Relaxed structures: P63/mmc Ti3AlC2(0001) on Fm-3m Co2MnAl(111)

7 cells of Ti3AlC2(0001) on 4 of Co2MnAl(111), with [1-540] along [10-1]; the film is strained by −1.6% and −1.6% in the plane and +1.0% along its normal. The learned potential PET-MAD placed the film on the substrate, for up to three pairs of terminations. DFT then relaxed up to 6 Å on each side of the interface, with the rest of the substrate held and the rest of the film rigid, and the same atoms of each slab alone.

The interface (30 Al, 28 C, 32 Co, 16 Mn and 42 Ti atoms), relaxed in r2SCAN+rVV10:
148
Lattice="7.984 0 0 -3.992 6.9144 0 0 0 44.8" pbc="T T F"
Al 1.996 1.152 7.137
Al 5.988 1.152 7.137
Al 0 4.61 7.137
Al 3.992 4.61 7.137
Co 0 2.305 7.952
Co 3.992 2.305 7.952
Co -1.996 5.762 7.952
Co 1.996 5.762 7.952
Mn 0 0 8.766
Mn 3.992 0 8.766
Mn -1.996 3.457 8.766
Mn 1.996 3.457 8.766
Co 1.996 1.152 9.581
Co 5.988 1.152 9.581
Co 0 4.61 9.581
Co 3.992 4.61 9.581
Al 0 2.305 10.396
Al 3.992 2.305 10.396
Al -1.996 5.762 10.396
Al 1.996 5.762 10.396
Co 0 0 11.211
Co 3.992 0 11.211
Co -1.996 3.457 11.211
Co 1.996 3.457 11.211
Mn 1.996 1.152 12.026
Mn 5.988 1.152 12.026
Mn 0 4.61 12.026
Mn 3.992 4.61 12.026
Co 0 2.305 12.841
Co 3.992 2.305 12.841
Co -1.996 5.762 12.841
Co 1.996 5.762 12.841
Al 0 0 13.656
Al 3.992 0 13.656
Al -1.996 3.457 13.656
Al 1.996 3.457 13.656
Co 3.991 4.611 14.448
Co 1.996 1.153 14.462
Co 5.986 1.153 14.463
Co -0.002 4.611 14.463
Mn 0.002 2.304 15.309
Mn 3.996 2.297 15.309
Mn -1.989 5.764 15.31
Mn 1.994 5.762 15.309
Co -1.992 3.45 16.102
Co 1.998 3.458 16.103
Co -3.983 6.913 16.102
Co 0.005 6.912 16.141
Al 6.007 1.133 16.842
Al 2.005 1.169 16.844
Al -0.016 4.603 16.844
Al 3.996 4.608 16.804
Co -0.001 2.307 17.938
Co 4.044 2.285 17.894
Co 1.956 5.728 17.909
Co -2.003 5.811 17.897
Mn 2.046 3.402 18.537
Mn -1.979 3.525 18.536
Mn 3.923 6.901 18.539
Mn 3.989 0.003 18.646
Co 3.987 4.611 19.089
Co 1.94 1.106 19.172
Co 5.956 1.226 19.169
Co 0.063 4.596 19.174
Ti 3.438 1.664 20.977
Ti -1.164 5.611 20.978
Ti 1.709 6.568 20.979
Ti 0.557 0.674 21.058
Ti 6.282 2.642 21.056
Ti 1.136 3.614 21.052
Ti 3.988 4.617 21.18
C 2.289 0.348 22.15
C 5.138 1.313 22.151
C 0 2.312 22.153
C 2.849 3.278 22.179
C -2.263 4.296 22.178
C 0.557 5.276 22.151
C 3.403 6.275 22.18
Ti 3.991 0.005 23.426
Ti -0.568 3.968 23.449
Ti 6.832 0.991 23.453
Ti 1.718 1.974 23.451
Ti 4.568 2.951 23.46
Ti 2.261 4.947 23.461
Ti -2.84 5.948 23.461
C 0.566 0.665 24.754
C 3.424 1.648 24.752
C 6.275 2.641 24.753
C 1.141 3.622 24.755
C 3.991 4.615 24.756
C -1.139 5.604 24.752
C 1.709 6.59 24.75
Ti 2.284 0.337 25.849
Ti 5.136 1.325 25.849
Ti 0.003 2.313 25.849
Ti 2.855 3.3 25.849
Ti -2.278 4.288 25.849
Ti 0.574 5.276 25.849
Ti 3.425 6.264 25.849
Al 3.996 0.009 28.141
Al 6.848 0.997 28.141
Al 1.715 1.985 28.141
Al 4.567 2.973 28.141
Al -0.566 3.96 28.141
Al 2.285 4.948 28.141
Al -2.847 5.936 28.141
Ti 2.285 0.34 30.433
Ti 5.136 1.327 30.433
Ti 0.003 2.315 30.433
Ti 2.855 3.303 30.433
Ti -2.278 4.291 30.433
Ti 0.574 5.279 30.433
Ti 3.425 6.266 30.433
C 0.573 0.669 31.533
C 3.425 1.656 31.533
C 6.276 2.644 31.533
C 1.144 3.632 31.533
C 3.995 4.62 31.533
C -1.138 5.608 31.533
C 1.714 6.595 31.533
Ti 3.992 0.011 32.831
Ti 6.844 0.999 32.831
Ti 1.711 1.986 32.831
Ti 4.563 2.974 32.831
Ti -0.57 3.962 32.831
Ti 2.281 4.95 32.831
Ti -2.851 5.937 32.831
C 2.282 0.337 34.12
C 5.133 1.325 34.12
C 0.001 2.313 34.12
C 2.852 3.301 34.12
C -2.28 4.288 34.12
C 0.571 5.276 34.12
C 3.422 6.264 34.12
Ti 0.571 0.667 35.227
Ti 3.422 1.655 35.227
Ti 6.274 2.642 35.227
Ti 1.141 3.63 35.227
Ti 3.993 4.618 35.227
Ti -1.14 5.606 35.227
Ti 1.711 6.593 35.227
Al 3.998 0.008 37.481
Al 6.85 0.996 37.481
Al 1.717 1.983 37.481
Al 4.569 2.971 37.481
Al -0.564 3.959 37.481
Al 2.287 4.947 37.481
Al -2.845 5.935 37.481

The strained slab of P63/mmc Ti3AlC2(0001) alone (14 Al, 28 C and 42 Ti atoms), relaxed in r2SCAN+rVV10:
84
Lattice="7.984 0 0 -3.992 6.9144 0 0 0 30.24" pbc="T T F"
Ti 0.56 0.662 6.945
Ti 3.412 1.649 6.945
Ti 6.263 2.637 6.945
Ti 1.131 3.625 6.945
Ti 3.982 4.613 6.945
Ti -1.15 5.6 6.945
Ti 1.701 6.588 6.945
C 2.281 0.333 7.995
C 5.133 1.321 7.995
C 0 2.309 7.995
C 2.851 3.296 7.995
C -2.281 4.284 7.995
C 0.57 5.272 7.995
C 3.422 6.26 7.995
Ti 3.991 0.002 9.322
Ti 6.843 0.99 9.322
Ti 1.71 1.978 9.322
Ti 4.562 2.966 9.322
Ti -0.571 3.953 9.322
Ti 2.28 4.941 9.322
Ti -2.852 5.929 9.322
C 0.569 0.659 10.61
C 3.42 1.647 10.61
C 6.272 2.635 10.611
C 1.139 3.623 10.611
C 3.991 4.611 10.61
C -1.142 5.598 10.61
C 1.709 6.586 10.61
Ti 2.285 0.332 11.698
Ti 5.136 1.32 11.698
Ti 0.004 2.308 11.698
Ti 2.855 3.295 11.698
Ti -2.277 4.283 11.698
Ti 0.574 5.271 11.698
Ti 3.425 6.259 11.698
Al 3.997 0.004 13.991
Al 6.848 0.992 13.991
Al 1.716 1.98 13.991
Al 4.567 2.968 13.991
Al -0.566 3.955 13.991
Al 2.286 4.943 13.991
Al -2.847 5.931 13.991
Ti 2.285 0.335 16.283
Ti 5.136 1.323 16.283
Ti 0.004 2.31 16.283
Ti 2.855 3.298 16.283
Ti -2.277 4.286 16.283
Ti 0.574 5.274 16.283
Ti 3.426 6.261 16.283
C 0.574 0.664 17.383
C 3.425 1.651 17.383
C 6.277 2.639 17.383
C 1.144 3.627 17.383
C 3.995 4.615 17.383
C -1.137 5.603 17.383
C 1.714 6.59 17.383
Ti 3.993 0.006 18.68
Ti 6.844 0.994 18.68
Ti 1.712 1.981 18.68
Ti 4.563 2.969 18.68
Ti -0.57 3.957 18.68
Ti 2.282 4.945 18.68
Ti -2.851 5.932 18.68
C 2.282 0.332 19.97
C 5.134 1.32 19.97
C 0.001 2.308 19.97
C 2.853 3.296 19.97
C -2.28 4.284 19.97
C 0.571 5.271 19.97
C 3.423 6.259 19.97
Ti 0.571 0.662 21.077
Ti 3.423 1.65 21.077
Ti 6.274 2.637 21.077
Ti 1.142 3.625 21.077
Ti 3.993 4.613 21.077
Ti -1.14 5.601 21.077
Ti 1.712 6.588 21.077
Al 3.999 0.003 23.331
Al 6.85 0.991 23.331
Al 1.717 1.978 23.331
Al 4.569 2.966 23.331
Al -0.564 3.954 23.331
Al 2.288 4.942 23.331
Al -2.845 5.929 23.331

The interface (30 Al, 28 C, 32 Co, 16 Mn and 42 Ti atoms), relaxed in r2SCAN+rVV10:
148
Lattice="7.984 0 0 -3.992 6.9144 0 0 0 43.2" pbc="T T F"
Al 1.996 1.152 6.581
Al 5.988 1.152 6.581
Al 0 4.61 6.581
Al 3.992 4.61 6.581
Co 0 2.305 7.396
Co 3.992 2.305 7.396
Co -1.996 5.762 7.396
Co 1.996 5.762 7.396
Mn 0 0 8.211
Mn 3.992 0 8.211
Mn -1.996 3.457 8.211
Mn 1.996 3.457 8.211
Co 1.996 1.152 9.026
Co 5.988 1.152 9.026
Co 0 4.61 9.026
Co 3.992 4.61 9.026
Al 0 2.305 9.841
Al 3.992 2.305 9.841
Al -1.996 5.762 9.841
Al 1.996 5.762 9.841
Co 0 0 10.656
Co 3.992 0 10.656
Co -1.996 3.457 10.656
Co 1.996 3.457 10.656
Mn 1.996 1.152 11.47
Mn 5.988 1.152 11.47
Mn 0 4.61 11.47
Mn 3.992 4.61 11.47
Co 0 2.305 12.285
Co 3.992 2.305 12.285
Co -1.996 5.762 12.285
Co 1.996 5.762 12.285
Al 0 0 13.1
Al 3.992 0 13.1
Al -1.996 3.457 13.1
Al 1.996 3.457 13.1
Co 1.991 1.155 13.916
Co 5.985 1.151 13.925
Co 0 4.613 13.924
Co 3.985 4.614 13.924
Mn 0.002 2.305 14.73
Mn 3.996 2.303 14.731
Mn -1.995 5.759 14.73
Mn 1.999 5.761 14.779
Co 0.011 0.001 15.539
Co 2.006 3.448 15.539
Co -1.988 3.453 15.52
Co 0.002 6.912 15.539
Al 2.003 1.148 16.363
Al 5.991 1.127 16.385
Al 0.025 4.617 16.38
Al 3.98 4.619 16.379
Co 0.002 2.304 17.207
Co 3.998 2.308 17.204
Co -1.992 5.753 17.203
Co 2.003 5.757 17.422
Mn 0.052 0.029 17.91
Mn 3.95 0.023 17.916
Mn 2.004 3.397 17.91
Mn -1.991 3.452 17.863
Co 2.003 1.149 18.95
Co 5.981 1.23 18.897
Co -0.044 4.539 18.877
Co 4.087 4.584 18.881
Al 0.101 2.211 19.702
Al 3.884 2.263 19.692
Al -1.937 5.872 19.685
Al 2.066 4.214 20.195
Al 0.656 6.454 20.197
Al 3.303 6.569 20.194
Al -1.984 3.448 20.282
Ti 6.575 1.746 22.292
Ti 4.256 3.793 22.294
Ti -0.789 4.773 22.289
Ti 3.711 0.808 22.373
Ti 1.451 2.758 22.373
Ti -3.103 6.74 22.375
Ti 2.014 5.742 22.457
C 2.014 1.131 23.444
C 4.864 2.134 23.4
C -0.279 3.101 23.401
C -2.538 5.078 23.401
C 7.161 0.151 23.475
C 2.58 4.079 23.478
C 0.291 6.084 23.477
Ti 5.435 0.485 24.747
Ti 0.294 1.469 24.74
Ti 3.161 2.454 24.739
Ti -1.978 3.439 24.706
Ti 0.864 4.419 24.748
Ti 3.734 5.41 24.747
Ti -1.409 6.393 24.739
C 3.724 0.806 26.029
C 6.575 1.794 26.029
C 1.443 2.782 26.029
C 4.294 3.77 26.029
C -0.839 4.758 26.029
C 2.013 5.745 26.029
C -3.12 6.733 26.029
Ti 7.146 0.147 27.129
Ti 2.013 1.135 27.129
Ti 4.865 2.123 27.129
Ti -0.268 3.111 27.129
Ti 2.584 4.099 27.129
Ti -2.549 5.086 27.129
Ti 0.302 6.074 27.129
Al 5.438 0.476 29.421
Al 0.305 1.464 29.421
Al 3.156 2.452 29.421
Al -1.976 3.44 29.421
Al 0.875 4.427 29.421
Al 3.727 5.415 29.421
Al -1.406 6.403 29.421
Ti 7.147 0.146 31.713
Ti 2.014 1.134 31.713
Ti 4.866 2.121 31.713
Ti -0.267 3.109 31.713
Ti 2.585 4.097 31.713
Ti -2.548 5.085 31.713
Ti 0.304 6.073 31.713
C 3.726 0.805 32.807
C 6.578 1.792 32.807
C 1.445 2.78 32.807
C 4.296 3.768 32.807
C -0.836 4.756 32.807
C 2.015 5.743 32.807
C -3.117 6.731 32.807
Ti 5.435 0.476 34.098
Ti 0.303 1.464 34.098
Ti 3.154 2.452 34.098
Ti -1.979 3.439 34.098
Ti 0.873 4.427 34.098
Ti 3.724 5.415 34.098
Ti -1.408 6.403 34.098
C 7.146 0.146 35.42
C 2.014 1.133 35.42
C 4.865 2.121 35.42
C -0.267 3.109 35.42
C 2.584 4.097 35.42
C -2.549 5.085 35.42
C 0.303 6.072 35.42
Ti 3.723 0.805 36.502
Ti 6.574 1.792 36.502
Ti 1.442 2.78 36.502
Ti 4.293 3.768 36.502
Ti -0.839 4.756 36.502
Ti 2.012 5.743 36.502
Ti -3.12 6.731 36.502

The strained slab of P63/mmc Ti3AlC2(0001) alone (14 Al, 28 C and 42 Ti atoms), relaxed in r2SCAN+rVV10:
84
Lattice="7.984 0 0 -3.992 6.9144 0 0 0 30.24" pbc="T T F"
Al 5.429 0.508 6.923
Al 0.297 1.496 6.923
Al 3.148 2.483 6.923
Al -1.984 3.471 6.923
Al 0.867 4.459 6.923
Al 3.719 5.447 6.923
Al -1.414 6.434 6.923
Ti 3.723 0.826 9.171
Ti 6.574 1.814 9.171
Ti 1.441 2.802 9.171
Ti 4.293 3.79 9.171
Ti -0.84 4.777 9.171
Ti 2.012 5.765 9.171
Ti -3.121 6.753 9.171
C 7.135 0.17 10.275
C 2.003 1.158 10.275
C 4.854 2.146 10.275
C -0.279 3.134 10.275
C 2.573 4.121 10.275
C -2.56 5.109 10.275
C 0.292 6.097 10.275
Ti 5.425 0.501 11.563
Ti 0.292 1.489 11.563
Ti 3.144 2.476 11.563
Ti -1.989 3.464 11.563
Ti 0.863 4.452 11.563
Ti 3.714 5.44 11.563
Ti -1.418 6.428 11.563
C 3.714 0.832 12.858
C 6.566 1.82 12.858
C 1.433 2.807 12.858
C 4.285 3.795 12.858
C -0.848 4.783 12.858
C 2.004 5.771 12.858
C -3.129 6.758 12.858
Ti 7.136 0.173 13.958
Ti 2.004 1.161 13.958
Ti 4.855 2.148 13.958
Ti -0.277 3.136 13.958
Ti 2.574 4.124 13.958
Ti -2.558 5.112 13.958
Ti 0.293 6.1 13.958
Al 5.428 0.502 16.251
Al 0.296 1.49 16.251
Al 3.147 2.477 16.251
Al -1.986 3.465 16.251
Al 0.866 4.453 16.251
Al 3.717 5.441 16.251
Al -1.415 6.428 16.251
Ti 7.138 0.171 18.543
Ti 2.005 1.159 18.543
Ti 4.856 2.147 18.543
Ti -0.276 3.135 18.543
Ti 2.575 4.122 18.543
Ti -2.557 5.11 18.543
Ti 0.294 6.098 18.543
C 3.717 0.83 19.636
C 6.568 1.818 19.636
C 1.436 2.806 19.636
C 4.287 3.793 19.636
C -0.846 4.781 19.636
C 2.006 5.769 19.636
C -3.127 6.757 19.636
Ti 5.426 0.501 20.927
Ti 0.293 1.489 20.927
Ti 3.145 2.477 20.927
Ti -1.988 3.465 20.927
Ti 0.863 4.453 20.927
Ti 3.715 5.44 20.927
Ti -1.418 6.428 20.927
C 7.137 0.171 22.25
C 2.004 1.159 22.25
C 4.856 2.147 22.25
C -0.277 3.134 22.25
C 2.575 4.122 22.25
C -2.558 5.11 22.25
C 0.293 6.098 22.25
Ti 3.713 0.83 23.331
Ti 6.565 1.818 23.331
Ti 1.432 2.806 23.331
Ti 4.284 3.793 23.331
Ti -0.849 4.781 23.331
Ti 2.003 5.769 23.331
Ti -3.13 6.757 23.331

The interface (30 Al, 28 C, 32 Co, 16 Mn and 42 Ti atoms), relaxed in r2SCAN+rVV10:
148
Lattice="7.984 0 0 -3.992 6.9144 0 0 0 44.8" pbc="T T F"
Co 0 0 7.179
Co 3.992 0 7.179
Co -1.996 3.457 7.179
Co 1.996 3.457 7.179
Al 1.996 1.152 7.994
Al 5.988 1.152 7.994
Al 0 4.61 7.994
Al 3.992 4.61 7.994
Co 0 2.305 8.809
Co 3.992 2.305 8.809
Co -1.996 5.762 8.809
Co 1.996 5.762 8.809
Mn 0 0 9.623
Mn 3.992 0 9.623
Mn -1.996 3.457 9.623
Mn 1.996 3.457 9.623
Co 1.996 1.152 10.438
Co 5.988 1.152 10.438
Co 0 4.61 10.438
Co 3.992 4.61 10.438
Al 0 2.305 11.253
Al 3.992 2.305 11.253
Al -1.996 5.762 11.253
Al 1.996 5.762 11.253
Co 0 0 12.068
Co 3.992 0 12.068
Co -1.996 3.457 12.068
Co 1.996 3.457 12.068
Mn 1.996 1.152 12.883
Mn 5.988 1.152 12.883
Mn 0 4.61 12.883
Mn 3.992 4.61 12.883
Co 0 2.305 13.698
Co 3.992 2.305 13.698
Co -1.996 5.762 13.698
Co 1.996 5.762 13.698
Al 3.995 0.001 14.5
Al 7.981 0.004 14.502
Al 1.995 3.458 14.497
Al 5.986 3.454 14.5
Co 1.998 1.159 15.344
Co 0 4.605 15.344
Co 3.983 4.612 15.345
Co 5.987 1.154 15.361
Mn -1.994 5.76 16.111
Mn -0.001 2.293 16.166
Mn 4.005 2.302 16.165
Mn 1.994 5.769 16.165
Co 2.003 3.453 16.94
Co -1.986 3.455 16.959
Co -3.986 6.906 16.962
Co 0.004 6.911 16.959
Al 2.003 1.185 17.782
Al 5.992 1.151 17.846
Al 0.039 4.585 17.78
Al 3.964 4.588 17.782
Co -1.988 5.755 18.619
Co 0.017 2.232 18.849
Co 4.043 2.345 18.852
Co 1.94 5.785 18.853
Mn 3.831 0.039 19.241
Mn 1.994 3.46 19.246
Mn -1.865 3.572 19.244
Mn 4.049 6.741 19.249
Ti 2.577 1.767 21.224
Ti 0.217 3.793 21.227
Ti 3.152 4.829 21.228
Ti -2.01 5.769 21.236
Ti -0.314 0.878 21.365
Ti 5.365 2.773 21.369
Ti 0.884 6.74 21.373
C 1.984 3.465 22.326
C 1.412 0.502 22.387
C 4.248 1.475 22.436
C -0.872 2.498 22.435
C 4.836 4.451 22.387
C -0.295 5.439 22.39
C 2.575 6.42 22.436
Ti 3.114 0.165 23.696
Ti 5.975 1.16 23.726
Ti 0.856 2.159 23.682
Ti 3.675 3.139 23.682
Ti -1.441 4.131 23.697
Ti 1.417 5.09 23.684
Ti 4.273 6.095 23.696
C -0.294 0.829 24.996
C 2.552 1.817 24.989
C 5.401 2.806 24.996
C 0.273 3.79 24.988
C 3.124 4.779 24.989
C -2.009 5.766 24.994
C 0.841 6.75 24.997
Ti 1.417 0.501 26.085
Ti 4.268 1.488 26.085
Ti -0.865 2.476 26.085
Ti 1.987 3.464 26.085
Ti 4.838 4.452 26.085
Ti -0.294 5.439 26.085
Ti 2.557 6.427 26.085
Al 3.128 0.173 28.378
Al 5.98 1.161 28.378
Al 0.847 2.149 28.378
Al 3.699 3.136 28.378
Al -1.434 4.124 28.378
Al 1.417 5.112 28.378
Al 4.269 6.1 28.378
Ti 1.417 0.503 30.67
Ti 4.268 1.491 30.67
Ti -0.865 2.479 30.67
Ti 1.987 3.467 30.67
Ti 4.838 4.454 30.67
Ti -0.294 5.442 30.67
Ti 2.557 6.43 30.67
C -0.295 0.832 31.77
C 2.557 1.82 31.77
C 5.408 2.808 31.77
C 0.276 3.796 31.77
C 3.127 4.783 31.77
C -2.006 5.771 31.77
C 0.846 6.759 31.77
Ti 3.124 0.174 33.067
Ti 5.976 1.162 33.067
Ti 0.843 2.15 33.067
Ti 3.695 3.138 33.067
Ti -1.438 4.125 33.067
Ti 1.413 5.113 33.067
Ti 4.265 6.101 33.067
C 1.414 0.501 34.357
C 4.265 1.489 34.357
C -0.867 2.477 34.357
C 1.984 3.464 34.357
C 4.836 4.452 34.357
C -0.297 5.44 34.357
C 2.555 6.428 34.357
Ti -0.297 0.83 35.464
Ti 2.554 1.818 35.464
Ti 5.406 2.806 35.464
Ti 0.273 3.794 35.464
Ti 3.125 4.781 35.464
Ti -2.008 5.769 35.464
Ti 0.844 6.757 35.464
Al 3.13 0.171 37.718
Al 5.982 1.159 37.718
Al 0.849 2.147 37.718
Al 3.701 3.135 37.718
Al -1.432 4.123 37.718
Al 1.419 5.11 37.718
Al 4.271 6.098 37.718
